Relaxed structures from a DFT study of these cases:
- Mo(CO)6 adsorbed on a full inhibitor layer of ethanol (bound by EtOH → C2H5O* + ½ H2; 5.9 per nm²) on bare Mo(110)
- the reaction [C2H5O]* + Mo(CO)6 → [C2H5O]Mo(CO)5* + CO at a full inhibitor layer of ethanol (bound by EtOH → C2H5O* + ½ H2; 5.9 per nm²) on bare Mo(110)
- Mo(CO)6 adsorbed on a full inhibitor layer of ethanol (bound by EtOH → C2H5O* + ½ H2; 5.9 per nm²), less one molecule per cell, on bare Mo(110)
- the reaction [C2H5O]* + Mo(CO)6 → [C2H5O]Mo(CO)5* + CO at a full inhibitor layer of ethanol (bound by EtOH → C2H5O* + ½ H2; 5.9 per nm²), less one molecule per cell, on bare Mo(110)

They can include metastable forms and reference structures, such as a clean host or a free molecule. Learned potentials proposed many of the starting structures, and made any amorphous part.

A slab (C24H45Mo89O15), relaxed in r2SCAN+rVV10 with the first 44 atoms held:
173
Lattice="12.9631 0 0 -6.1003 11.8623 0 0 0 30" pbc="T T F"
Mo 6.482 0 6
Mo 9.15 0.539 6
Mo 11.819 1.078 6
Mo 1.525 1.618 6
Mo 4.194 2.157 6
Mo 6.863 2.696 6
Mo 9.532 3.235 6
Mo -0.762 3.774 6
Mo 1.906 4.314 6
Mo 4.575 4.853 6
Mo 7.244 5.392 6
Mo -3.05 5.931 6
Mo -0.381 6.47 6
Mo 2.288 7.01 6
Mo 4.957 7.549 6
Mo 7.625 8.088 6
Mo -2.669 8.627 6
Mo 0 9.166 6
Mo 2.669 9.706 6
Mo 5.338 10.245 6
Mo -4.957 10.784 6
Mo -2.288 11.323 6
Mo 0 0 8.223
Mo 2.669 0.539 8.223
Mo 5.338 1.078 8.223
Mo 8.007 1.618 8.223
Mo 10.676 2.157 8.223
Mo 0.381 2.696 8.223
Mo 3.05 3.235 8.223
Mo 5.719 3.774 8.223
Mo 8.388 4.314 8.223
Mo -1.906 4.853 8.223
Mo 0.763 5.392 8.223
Mo 3.431 5.931 8.223
Mo 6.1 6.47 8.223
Mo 8.769 7.01 8.223
Mo -1.525 7.549 8.223
Mo 1.144 8.088 8.223
Mo 3.813 8.627 8.223
Mo 6.482 9.166 8.223
Mo -3.813 9.706 8.223
Mo -1.144 10.245 8.223
Mo 1.525 10.784 8.223
Mo 4.194 11.323 8.223
Mo 4.581 4.873 10.447
Mo 7.257 5.402 10.426
Mo -0.366 6.488 10.448
Mo -2.674 8.64 10.41
Mo 2.679 9.73 10.436
Mo -4.972 10.769 10.446
Mo 9.154 0.531 10.482
Mo 11.824 1.066 10.469
Mo 1.529 1.604 10.453
Mo 4.185 2.163 10.451
Mo 6.873 2.696 10.456
Mo 9.537 3.214 10.456
Mo -0.733 3.79 10.452
Mo 1.9 4.308 10.458
Mo 9.908 5.936 10.461
Mo 2.28 7.002 10.493
Mo 4.946 7.561 10.462
Mo 7.613 8.085 10.495
Mo 0.016 9.173 10.479
Mo 5.33 10.251 10.484
Mo -2.273 11.33 10.482
Mo 0.388 11.861 10.467
Mo 5.757 3.758 12.523
Mo -1.895 4.883 12.478
Mo -0.006 0.132 12.65
Mo 2.552 0.463 12.592
Mo 7.965 1.65 12.603
Mo 10.634 2.286 12.598
Mo 0.285 2.715 12.646
Mo 3.148 3.234 12.581
Mo 3.432 5.821 12.595
Mo 8.899 7.024 12.582
Mo -1.5 7.533 12.625
Mo 1.206 8.118 12.572
Mo 3.856 8.606 12.649
Mo 6.57 9.155 12.599
Mo -3.758 9.756 12.648
Mo -1.218 10.182 12.591
Mo 5.414 1.117 12.742
Mo 8.3 4.375 12.735
Mo 6.158 6.391 12.71
Mo 1.566 10.845 12.666
Mo 4.155 11.201 12.688
Mo 0.828 5.352 12.809
O 4.518 6.958 14.042
O 3.544 1.61 14.057
O 9.015 2.734 14.102
O 0.054 7.104 14.094
O -0.164 11.299 14.08
O 7.813 6.04 14.155
O 7.932 9.18 14.289
O 5.6 11.441 14.282
O 0.572 3.95 14.403
H -4.842 11.05 15.123
H 11.272 1.36 15.226
H -1.299 3.513 15.153
C 3.113 1.64 15.427
H 2.02 1.703 15.412
H -2.984 7.015 15.412
C -4.966 10.005 15.45
C 11.671 0.363 15.465
C 8.893 2.548 15.518
C -0.384 4.047 15.451
C 4.528 6.735 15.463
C -0.058 7.486 15.473
H -0.288 8.554 15.497
C -0.289 11.238 15.511
H 6.848 1.906 15.577
H 7.039 3.643 15.637
H -0.663 5.096 15.586
C 7.982 6.264 15.559
H 9.257 1.544 15.75
H 3.37 3.752 15.681
H 9.888 5.266 15.651
H 5.327 6.019 15.681
H 3.583 6.26 15.732
H 1.459 10.002 15.739
H -0.262 0.52 15.804
H 7.552 7.243 15.787
H 2.034 7.74 15.782
H -2.895 9.556 15.771
H -1.047 10.488 15.756
H 5.439 0.343 15.86
H 3.39 0.689 15.894
C 9.44 6.221 15.936
H -0.914 6.961 15.906
H 5.681 8.487 15.885
H 3.941 8.75 15.909
C 7.469 2.703 15.989
H 9.553 3.269 16.012
H 7.045 9.938 15.986
H 1.745 11.725 15.967
H 4.794 2.799 16.128
H 7.416 5.502 16.103
H 1.443 6.113 16.149
C 3.703 2.824 16.155
C 1.209 7.178 16.221
C 4.729 8.042 16.18
C 1.036 10.92 16.156
H 3.783 11.262 16.165
C -3.817 9.618 16.354
C 4.758 11.561 16.555
H 0.388 2.428 16.654
C 0.148 3.487 16.753
H -3.984 8.653 16.832
H 5.254 10.666 16.934
H 9.559 6.359 17.014
H 7.428 2.67 17.081
H 1.051 4.015 17.066
H -3.689 10.369 17.139
H 3.376 2.822 17.198
H 0.916 10.798 17.236
H 1.113 7.455 17.273
H 4.726 7.9 17.262
H 10.709 0.388 17.391
H -0.606 3.592 17.538
O -1.353 8.338 18.279
O 9.886 4.01 18.686
O 7.145 7.542 18.656
C -2.025 7.748 18.994
C 9.855 4.996 19.268
C 8.078 7.265 19.259
Mo -3.217 6.747 20.332
C -1.538 6.205 21.392
C -3.359 8.493 21.412
C 8.56 5.8 21.72
O -0.605 5.902 21.977
O -3.437 9.466 22.005
O 7.904 5.273 22.493

A slab (C24H45Mo89O15), relaxed in r2SCAN+rVV10 with the first 44 atoms held:
173
Lattice="12.9631 0 0 -6.1003 11.8623 0 0 0 30" pbc="T T F"
Mo 6.482 0 6
Mo 9.15 0.539 6
Mo 11.819 1.078 6
Mo 1.525 1.618 6
Mo 4.194 2.157 6
Mo 6.863 2.696 6
Mo 9.532 3.235 6
Mo -0.762 3.774 6
Mo 1.906 4.314 6
Mo 4.575 4.853 6
Mo 7.244 5.392 6
Mo -3.05 5.931 6
Mo -0.381 6.47 6
Mo 2.288 7.01 6
Mo 4.957 7.549 6
Mo 7.625 8.088 6
Mo -2.669 8.627 6
Mo 0 9.166 6
Mo 2.669 9.706 6
Mo 5.338 10.245 6
Mo -4.957 10.784 6
Mo -2.288 11.323 6
Mo 0 0 8.223
Mo 2.669 0.539 8.223
Mo 5.338 1.078 8.223
Mo 8.007 1.618 8.223
Mo 10.676 2.157 8.223
Mo 0.381 2.696 8.223
Mo 3.05 3.235 8.223
Mo 5.719 3.774 8.223
Mo 8.388 4.314 8.223
Mo -1.906 4.853 8.223
Mo 0.763 5.392 8.223
Mo 3.431 5.931 8.223
Mo 6.1 6.47 8.223
Mo 8.769 7.01 8.223
Mo -1.525 7.549 8.223
Mo 1.144 8.088 8.223
Mo 3.813 8.627 8.223
Mo 6.482 9.166 8.223
Mo -3.813 9.706 8.223
Mo -1.144 10.245 8.223
Mo 1.525 10.784 8.223
Mo 4.194 11.323 8.223
Mo 1.537 1.606 10.45
Mo 6.874 2.699 10.448
Mo 4.583 4.876 10.442
Mo 7.262 5.407 10.427
Mo -2.68 8.637 10.409
Mo 2.677 9.717 10.429
Mo -4.966 10.764 10.433
Mo 9.171 0.543 10.493
Mo 11.837 1.075 10.47
Mo 4.191 2.164 10.451
Mo 9.536 3.228 10.45
Mo -0.742 3.789 10.462
Mo 1.902 4.308 10.45
Mo -3.053 5.935 10.465
Mo -0.369 6.492 10.454
Mo 2.28 7.005 10.495
Mo 4.948 7.564 10.47
Mo 7.613 8.081 10.491
Mo 0.01 9.169 10.476
Mo 5.324 10.248 10.475
Mo -2.274 11.333 10.482
Mo 0.388 11.858 10.46
Mo 5.764 3.768 12.513
Mo -1.89 4.84 12.489
Mo -0.017 0.129 12.606
Mo 2.536 0.478 12.589
Mo 7.954 1.65 12.574
Mo 0.362 2.805 12.632
Mo 3.162 3.236 12.587
Mo 3.434 5.829 12.592
Mo 8.886 7.022 12.591
Mo -1.505 7.538 12.623
Mo 1.2 8.132 12.57
Mo 6.552 9.187 12.609
Mo -3.776 9.758 12.633
Mo -1.233 10.178 12.591
Mo 4.088 11.201 12.648
Mo 10.718 2.245 12.721
Mo 8.345 4.341 12.71
Mo 6.144 6.387 12.716
Mo 3.878 8.626 12.668
Mo 1.532 10.843 12.659
Mo 5.41 1.11 12.751
Mo 0.847 5.375 12.833
O 11.292 0.545 14.053
O 3.552 1.603 14.059
O 9.015 2.678 14.11
O 7.805 6.021 14.148
O 4.512 6.919 14.083
O 0.048 7.099 14.086
O -0.173 11.285 14.087
O 7.939 9.111 14.269
O 0.621 3.985 14.445
H -1.236 3.446 15.164
H -5.036 10.922 15.236
H 2.031 1.642 15.418
C 3.126 1.601 15.429
H -2.927 6.725 15.432
H -0.256 0.541 15.541
C 11.615 0.535 15.456
H 6.801 1.964 15.519
C 8.891 2.421 15.511
C -0.354 4.032 15.476
C 4.466 6.508 15.46
C -0.065 7.483 15.466
H -0.29 8.552 15.483
C -4.96 9.852 15.482
C -0.254 11.223 15.521
H -0.705 5.062 15.601
H 5.209 5.715 15.592
H 3.486 6.06 15.638
C 7.958 6.254 15.552
H -2.827 9.797 15.554
H 5.189 10.295 15.574
H 9.179 1.381 15.679
H 3.33 3.711 15.717
H 7.647 7.282 15.747
H 2.032 7.709 15.75
H 1.492 9.978 15.71
H 7.15 3.664 15.758
H 9.715 5.022 15.753
H -0.999 10.472 15.792
H 5.485 0.328 15.882
H 3.423 0.648 15.88
H 11.258 1.466 15.9
H -0.923 6.962 15.901
H 1.794 11.701 15.903
C 7.489 2.658 16.008
H 9.609 3.059 16.04
C 9.385 6.038 15.981
H 4.783 2.789 16.139
H 7.28 5.585 16.09
H 7.147 9.581 16.11
C 1.088 10.903 16.128
C 4.922 11.191 16.135
C 3.692 2.785 16.174
H 1.416 6.106 16.176
C 1.202 7.175 16.214
H 5.701 8.1 16.202
H 3.97 8.453 16.233
C -3.668 9.601 16.225
H 3.833 11.244 16.162
C 4.716 7.67 16.384
H -3.591 8.57 16.568
H 0.502 2.466 16.691
C 0.19 3.506 16.788
H 7.442 2.519 17.092
H 1.052 4.089 17.116
H 9.494 6.214 17.054
H -3.596 10.262 17.094
H 3.372 2.76 17.219
H 0.999 10.798 17.213
H 5.298 11.101 17.157
H 1.119 7.488 17.257
H 4.674 7.343 17.426
H -0.58 3.562 17.561
O -1.085 8.849 18.131
O 7.403 7.852 18.549
C -1.759 8.316 18.889
O 10.419 4.505 19.106
C 8.349 7.706 19.177
C -2.669 5.563 19.525
Mo -2.933 7.437 20.322
C -3.221 9.298 21.146
C -1.25 7.173 21.475
O -3.384 10.335 21.598
C 8.875 6.603 21.805
O -0.308 7.023 22.104
O 8.236 6.141 22.632

A slab (C24H45Mo89O15), relaxed in r2SCAN+rVV10 with the first 44 atoms held:
173
Lattice="12.9631 0 0 -6.1003 11.8623 0 0 0 30" pbc="T T F"
Mo 6.482 0 6
Mo 9.15 0.539 6
Mo 11.819 1.078 6
Mo 1.525 1.618 6
Mo 4.194 2.157 6
Mo 6.863 2.696 6
Mo 9.532 3.235 6
Mo -0.762 3.774 6
Mo 1.906 4.314 6
Mo 4.575 4.853 6
Mo 7.244 5.392 6
Mo -3.05 5.931 6
Mo -0.381 6.47 6
Mo 2.288 7.01 6
Mo 4.957 7.549 6
Mo 7.625 8.088 6
Mo -2.669 8.627 6
Mo 0 9.166 6
Mo 2.669 9.706 6
Mo 5.338 10.245 6
Mo -4.957 10.784 6
Mo -2.288 11.323 6
Mo 0 0 8.223
Mo 2.669 0.539 8.223
Mo 5.338 1.078 8.223
Mo 8.007 1.618 8.223
Mo 10.676 2.157 8.223
Mo 0.381 2.696 8.223
Mo 3.05 3.235 8.223
Mo 5.719 3.774 8.223
Mo 8.388 4.314 8.223
Mo -1.906 4.853 8.223
Mo 0.763 5.392 8.223
Mo 3.431 5.931 8.223
Mo 6.1 6.47 8.223
Mo 8.769 7.01 8.223
Mo -1.525 7.549 8.223
Mo 1.144 8.088 8.223
Mo 3.813 8.627 8.223
Mo 6.482 9.166 8.223
Mo -3.813 9.706 8.223
Mo -1.144 10.245 8.223
Mo 1.525 10.784 8.223
Mo 4.194 11.323 8.223
Mo 9.153 0.536 10.442
Mo 11.835 1.06 10.431
Mo 9.556 3.22 10.44
Mo -0.723 3.765 10.428
Mo -0.381 6.494 10.447
Mo 4.923 7.56 10.413
Mo -2.7 8.61 10.434
Mo 2.657 9.71 10.441
Mo 5.327 10.262 10.434
Mo -4.966 10.775 10.437
Mo -2.277 11.335 10.446
Mo 1.55 1.618 10.452
Mo 4.213 2.17 10.474
Mo 6.879 2.701 10.508
Mo 1.909 4.323 10.519
Mo 4.575 4.841 10.456
Mo 7.249 5.409 10.513
Mo 9.907 5.916 10.465
Mo 2.254 6.995 10.491
Mo 7.607 8.092 10.482
Mo -0.013 9.16 10.454
Mo 0.395 11.855 10.46
Mo 10.66 2.224 12.55
Mo -1.889 4.958 12.538
Mo 3.839 8.65 12.531
Mo -1.184 10.17 12.545
Mo 0.004 0.062 12.589
Mo 2.548 0.465 12.601
Mo 7.951 1.634 12.639
Mo 0.249 2.651 12.642
Mo 6.031 6.52 12.584
Mo -1.44 7.568 12.626
Mo 6.442 9.165 12.619
Mo -3.73 9.764 12.572
Mo 1.538 10.839 12.613
Mo 4.145 11.244 12.615
Mo 3.116 3.141 12.666
Mo 3.489 5.908 12.695
Mo 1.209 8.056 12.65
Mo 5.288 1.001 12.782
Mo 5.728 3.846 12.848
Mo 8.524 4.283 12.79
Mo 0.626 5.286 12.774
Mo 8.826 7.042 12.779
O 8.107 8.76 14.013
C 6.368 2.155 14.06
O 9.211 2.552 14.116
C 7.06 5.071 14.054
O 3.006 7.532 14.085
O -0.165 11.17 14.092
O 3.423 1.534 14.174
O 9.749 5.453 14.176
O 7.269 6.43 14.208
O 0.104 7.028 14.176
O 5.743 11.093 14.214
C 4.279 4.482 14.259
O 2.965 4.572 14.327
O 0.493 3.847 14.351
H -1.376 3.341 15.007
H 4.781 7.561 15.085
H -1.022 9.684 15.21
H 9.681 0.118 15.289
H 0.315 0.164 15.344
H 7.96 0.498 15.328
H 11.733 0.993 15.271
O 6.393 2.213 15.327
C 3.721 7.61 15.349
C -0.776 10.744 15.332
C 12.196 0.005 15.383
H 1.764 1.305 15.351
C -0.49 3.874 15.376
H 1.05 8.394 15.369
C 7.896 8.843 15.442
H -1.713 11.286 15.404
C 2.759 1.742 15.462
C 9.227 2.209 15.524
H -0.787 4.913 15.526
C 0.375 7.545 15.502
H 3.591 9.745 15.492
H 2.62 2.815 15.564
C 9.601 5.417 15.612
H -2.756 7.471 15.6
H 6.853 9.126 15.58
H -4.178 10.792 15.583
C 8.927 0.758 15.749
H 8.533 5.366 15.824
H 8.007 7.843 15.848
H 10.218 2.456 15.913
Mo 5.828 4.219 15.862
H 1.594 5.81 15.917
H 3.484 6.713 15.919
H -0.56 7.942 15.895
H 8.491 2.838 16.02
H 10.049 4.496 15.977
H -3.099 9.477 16.045
C 3.465 8.869 16.131
C -4.131 9.826 16.089
C -2.732 6.616 16.28
C 0.963 6.523 16.448
H 1.042 10.456 16.453
H 0.198 2.204 16.564
C 5.956 6.022 16.567
H -1.7 6.431 16.562
H 2.479 8.904 16.59
C 0.077 10.952 16.554
H 6.343 0.148 16.746
C 3.453 1.204 16.689
H 4.506 1.478 16.7
C -0.002 3.269 16.673
C 5.745 11.28 16.736
H 3.347 0.129 16.814
H 8.898 0.56 16.825
H 4.204 8.91 16.932
H 6.197 10.307 16.908
H 4.675 11.191 16.89
H 0.911 3.753 17.021
C 4.249 4.196 17.003
H 0.198 5.963 16.982
O 6.103 7.028 17.145
H -4.402 9.959 17.14
H -3.285 6.881 17.185
H 1.574 7.019 17.205
H -0.771 3.39 17.443
H -0.442 10.52 17.415
H 12.236 0.101 17.496
C 6.856 3.894 17.533
H 2.983 1.681 17.553
O 3.277 4.336 17.632
O 7.411 3.735 18.538

A slab (C24H45Mo89O15), relaxed in r2SCAN+rVV10 with the first 44 atoms held:
173
Lattice="12.9631 0 0 -6.1003 11.8623 0 0 0 30" pbc="T T F"
Mo 6.482 0 6
Mo 9.15 0.539 6
Mo 11.819 1.078 6
Mo 1.525 1.618 6
Mo 4.194 2.157 6
Mo 6.863 2.696 6
Mo 9.532 3.235 6
Mo -0.762 3.774 6
Mo 1.906 4.314 6
Mo 4.575 4.853 6
Mo 7.244 5.392 6
Mo -3.05 5.931 6
Mo -0.381 6.47 6
Mo 2.288 7.01 6
Mo 4.957 7.549 6
Mo 7.625 8.088 6
Mo -2.669 8.627 6
Mo 0 9.166 6
Mo 2.669 9.706 6
Mo 5.338 10.245 6
Mo -4.957 10.784 6
Mo -2.288 11.323 6
Mo 0 0 8.223
Mo 2.669 0.539 8.223
Mo 5.338 1.078 8.223
Mo 8.007 1.618 8.223
Mo 10.676 2.157 8.223
Mo 0.381 2.696 8.223
Mo 3.05 3.235 8.223
Mo 5.719 3.774 8.223
Mo 8.388 4.314 8.223
Mo -1.906 4.853 8.223
Mo 0.763 5.392 8.223
Mo 3.431 5.931 8.223
Mo 6.1 6.47 8.223
Mo 8.769 7.01 8.223
Mo -1.525 7.549 8.223
Mo 1.144 8.088 8.223
Mo 3.813 8.627 8.223
Mo 6.482 9.166 8.223
Mo -3.813 9.706 8.223
Mo -1.144 10.245 8.223
Mo 1.525 10.784 8.223
Mo 4.194 11.323 8.223
Mo 6.452 0.015 10.419
Mo 9.141 0.553 10.438
Mo 1.532 1.609 10.438
Mo -0.756 3.771 10.447
Mo 9.894 5.922 10.439
Mo 4.974 7.53 10.413
Mo -2.691 8.625 10.428
Mo 2.668 9.72 10.435
Mo -4.974 10.769 10.444
Mo 11.823 1.051 10.452
Mo 4.167 2.172 10.48
Mo 6.855 2.7 10.479
Mo 9.541 3.215 10.451
Mo 1.91 4.328 10.471
Mo 4.564 4.852 10.463
Mo 7.283 5.39 10.459
Mo -0.373 6.474 10.476
Mo 2.289 7.031 10.466
Mo 7.612 8.078 10.498
Mo 0.008 9.164 10.483
Mo 5.314 10.25 10.493
Mo -2.264 11.355 10.459
Mo 5.782 3.781 12.542
Mo -1.891 4.802 12.547
Mo -3.712 9.776 12.546
Mo 1.623 10.836 12.54
Mo 2.552 0.533 12.55
Mo 7.892 1.552 12.602
Mo 10.537 2.15 12.568
Mo 0.274 2.73 12.586
Mo 6.059 6.443 12.577
Mo -1.542 7.515 12.6
Mo -1.217 10.24 12.624
Mo 0.001 0.1 12.66
Mo 3.026 3.256 12.692
Mo 0.774 5.473 12.692
Mo 3.419 5.859 12.669
Mo 1.151 8.13 12.674
Mo 3.898 8.491 12.662
Mo 6.569 9.201 12.668
Mo 4.219 11.312 12.734
Mo 5.393 1 12.786
Mo 8.433 4.358 12.793
Mo 8.891 6.963 12.764
O 8.271 8.662 13.987
C 2.847 9.768 13.96
O 3.531 1.59 14.101
O 8.97 2.617 14.11
O -0.358 4.276 14.056
O -0.026 7.091 14.09
C 5.508 7.938 14.108
O 1.532 9.584 14.262
O -0.795 11.402 14.341
O 3.581 4.52 14.352
O 8.544 5.658 14.451
O 5.639 11.519 14.463
H 5.671 4.549 14.561
O 6.02 6.862 14.621
H 12.097 1.626 14.871
H 4.785 3.085 15.14
C 4.748 4.171 15.085
H 1.924 1.044 15.231
H -2.599 6.165 15.225
C 3.014 1.023 15.333
H -0.583 8.586 15.349
Mo 4.601 9.609 15.329
H 1.041 11.51 15.296
H -2.775 11.84 15.346
C 11.739 0.739 15.416
C -0.265 7.546 15.438
C 8.272 8.966 15.393
H -2.71 9.794 15.413
C 8.781 2.297 15.503
H 6.671 2.514 15.487
C -0.402 4.207 15.49
H 9.894 4.502 15.48
C 9.515 5.526 15.487
H 7.749 9.918 15.491
C -0.017 11.677 15.508
H 8.747 1.208 15.583
H 5.958 0.879 15.709
H 10.708 0.911 15.715
H 1.138 2.754 15.702
H 1.723 4.411 15.713
H -1.202 3.506 15.755
H -1.113 6.979 15.826
H 7.516 3.988 15.903
H -0.683 5.186 15.869
H 7.677 8.188 15.864
C 7.521 2.91 16.035
C 0.914 3.762 16.049
H -2.79 8.12 15.954
H 1.672 8.157 16.046
C -3.311 9.073 15.971
H 9.654 2.652 16.061
H 1.396 6.426 16.228
C 0.936 7.41 16.318
H 0.575 0.028 16.395
C 3.919 8.172 16.445
C 4.784 4.774 16.476
H 5.195 5.777 16.465
C 12.59 0.506 16.647
C 3.423 1.704 16.619
H 3.132 2.749 16.647
C 3.474 10.676 16.554
H -0.185 9.855 16.673
C -0.427 10.912 16.746
H 4.493 1.635 16.816
H 3.774 4.826 16.884
C 9.011 5.873 16.876
H 8.595 6.876 16.927
C 5.861 9.415 16.854
H -3.391 9.403 17.011
H -1.489 11.023 16.961
H -0.152 1.47 17.111
H 7.407 2.671 17.096
H 0.883 3.76 17.142
H 5.384 4.15 17.14
H 8.249 5.183 17.231
O 3.649 7.431 17.297
O 2.767 11.178 17.326
H 2.906 1.19 17.435
H 0.661 7.562 17.365
H 5.98 11.753 17.384
H 9.854 5.825 17.573
H 0.138 11.312 17.59
O 6.431 9.202 17.843
O 1.835 0.208 21.109
C -4.21 11.652 22.153

A slab (C23H45Mo89O14), relaxed in r2SCAN+rVV10 with the first 44 atoms held:
171
Lattice="12.9631 0 0 -6.1003 11.8623 0 0 0 30" pbc="T T F"
Mo 6.482 0 6
Mo 9.15 0.539 6
Mo 11.819 1.078 6
Mo 1.525 1.618 6
Mo 4.194 2.157 6
Mo 6.863 2.696 6
Mo 9.532 3.235 6
Mo -0.762 3.774 6
Mo 1.906 4.314 6
Mo 4.575 4.853 6
Mo 7.244 5.392 6
Mo -3.05 5.931 6
Mo -0.381 6.47 6
Mo 2.288 7.01 6
Mo 4.957 7.549 6
Mo 7.625 8.088 6
Mo -2.669 8.627 6
Mo 0 9.166 6
Mo 2.669 9.706 6
Mo 5.338 10.245 6
Mo -4.957 10.784 6
Mo -2.288 11.323 6
Mo 0 0 8.223
Mo 2.669 0.539 8.223
Mo 5.338 1.078 8.223
Mo 8.007 1.618 8.223
Mo 10.676 2.157 8.223
Mo 0.381 2.696 8.223
Mo 3.05 3.235 8.223
Mo 5.719 3.774 8.223
Mo 8.388 4.314 8.223
Mo -1.906 4.853 8.223
Mo 0.763 5.392 8.223
Mo 3.431 5.931 8.223
Mo 6.1 6.47 8.223
Mo 8.769 7.01 8.223
Mo -1.525 7.549 8.223
Mo 1.144 8.088 8.223
Mo 3.813 8.627 8.223
Mo 6.482 9.166 8.223
Mo -3.813 9.706 8.223
Mo -1.144 10.245 8.223
Mo 1.525 10.784 8.223
Mo 4.194 11.323 8.223
Mo 6.452 0.015 10.42
Mo 9.141 0.553 10.438
Mo 1.532 1.609 10.439
Mo -0.756 3.771 10.446
Mo 9.894 5.922 10.44
Mo 4.974 7.53 10.413
Mo -2.691 8.624 10.428
Mo 2.667 9.72 10.435
Mo -4.974 10.769 10.445
Mo 11.823 1.05 10.453
Mo 4.167 2.172 10.48
Mo 6.854 2.701 10.479
Mo 9.541 3.215 10.452
Mo 1.911 4.328 10.471
Mo 4.564 4.852 10.463
Mo 7.283 5.39 10.459
Mo -0.373 6.474 10.476
Mo 2.29 7.031 10.466
Mo 7.612 8.078 10.497
Mo 0.008 9.165 10.483
Mo 5.313 10.25 10.493
Mo -2.264 11.355 10.459
Mo 5.782 3.782 12.542
Mo -1.891 4.802 12.546
Mo -3.712 9.776 12.545
Mo 1.624 10.836 12.54
Mo 2.552 0.532 12.552
Mo 7.892 1.553 12.603
Mo 10.538 2.15 12.569
Mo 0.274 2.729 12.586
Mo 6.06 6.444 12.577
Mo -1.541 7.516 12.601
Mo -1.218 10.24 12.622
Mo 0 0.1 12.661
Mo 3.025 3.256 12.692
Mo 0.774 5.473 12.69
Mo 3.421 5.86 12.669
Mo 1.151 8.13 12.673
Mo 3.897 8.492 12.663
Mo 6.568 9.2 12.667
Mo 4.219 11.311 12.734
Mo 5.392 1.001 12.785
Mo 8.434 4.357 12.794
Mo 8.892 6.962 12.764
O 8.271 8.663 13.986
C 2.847 9.768 13.962
O 3.533 1.588 14.102
O 8.968 2.616 14.111
O -0.357 4.274 14.055
O -0.026 7.09 14.089
C 5.51 7.936 14.11
O 1.533 9.584 14.263
O -0.792 11.401 14.339
O 3.579 4.522 14.352
O 8.55 5.657 14.451
O 5.635 11.52 14.463
H 5.67 4.546 14.562
O 6.024 6.861 14.622
H 12.064 1.632 14.87
H 4.78 3.086 15.141
C 4.745 4.171 15.086
H 1.931 1.032 15.233
H -2.589 6.154 15.224
C 3.021 1.018 15.335
Mo 4.603 9.608 15.328
H 1.045 11.523 15.291
H -2.762 11.837 15.348
C 11.718 0.74 15.415
C -0.257 7.541 15.44
H -0.57 8.583 15.356
C 8.277 8.969 15.392
H -2.702 9.793 15.407
C 8.775 2.297 15.505
H 6.665 2.521 15.492
C -0.399 4.203 15.488
H 9.891 4.495 15.483
C 9.52 5.522 15.488
H 7.758 9.923 15.491
C -0.014 11.681 15.505
H 8.735 1.209 15.585
H 5.953 0.882 15.706
H 10.684 0.897 15.711
H 1.128 2.737 15.698
H 1.728 4.389 15.706
H -1.204 3.508 15.754
H -1.104 6.975 15.831
H 7.516 3.994 15.9
H -0.671 5.185 15.87
H -2.783 8.117 15.937
H 7.683 8.192 15.867
C 7.518 2.916 16.037
C 0.915 3.747 16.045
H 1.69 8.137 16.027
C -3.302 9.07 15.964
H 9.649 2.647 16.064
H 1.402 6.41 16.219
C 0.951 7.398 16.31
H 0.569 0.074 16.398
C 3.927 8.171 16.449
C 4.782 4.775 16.477
H 5.193 5.777 16.465
C 12.569 0.522 16.648
C 3.426 1.702 16.622
H 3.128 2.745 16.649
C 3.472 10.67 16.552
H -0.154 9.859 16.673
C -0.414 10.912 16.744
H 4.495 1.639 16.819
H 3.772 4.826 16.885
C 9.017 5.876 16.876
H 8.618 6.885 16.926
C 5.867 9.42 16.85
H -3.376 9.394 17.006
H -1.478 11.007 16.96
H -0.204 1.489 17.121
H 7.406 2.682 17.098
H 0.885 3.747 17.137
H 5.383 4.151 17.14
H 8.242 5.198 17.226
O 3.658 7.435 17.306
O 2.761 11.171 17.322
H 2.912 1.185 17.438
H 0.688 7.556 17.359
H 5.974 11.75 17.378
H 9.857 5.813 17.576
H 0.144 11.323 17.588
O 6.442 9.21 17.836
